Relaxed point defects in SrSn3Mg5N8 (P1)

Each is one defect in a periodic cell, named by the atoms that it adds and removes. Nearby atoms may have rearranged, and its site needn't be the most stable one. Unless it was free, the lattice is the bulk crystal's, which may come from another functional.

One interstitial He atom (HeMg5N8Sn3Sr), relaxed in r2SCAN with the lattice free:
18
Lattice="-0.4701 -6.33 -0.0447 -6.3553 0.0133 -0.0133 -1.9441 -1.8318 -6.529" pbc="T T T"
N -6.018 -7.012 -6.052
Sn -7.259 -5.402 -6.111
Mg -5.262 -2.75 -5.475
N -2.928 -5.549 -5.415
N -6.885 -3.808 -4.816
Mg -4.459 -6.676 -4.604
N -3.739 -2.404 -4.17
Sn -2.513 -3.978 -4.065
He -7.205 -1.085 -3.5
Mg -6.173 -4.304 -2.883
N -5.147 -6.089 -2.677
Mg -4.169 -1.901 -2.238
N -1.929 -4.629 -2.146
Sn -3.538 -5.738 -1.475
N -5.825 -2.817 -1.424
N -2.597 -1.346 -0.875
Mg -1.551 -3.075 -0.828
Sr -6.408 -0.336 -0.629
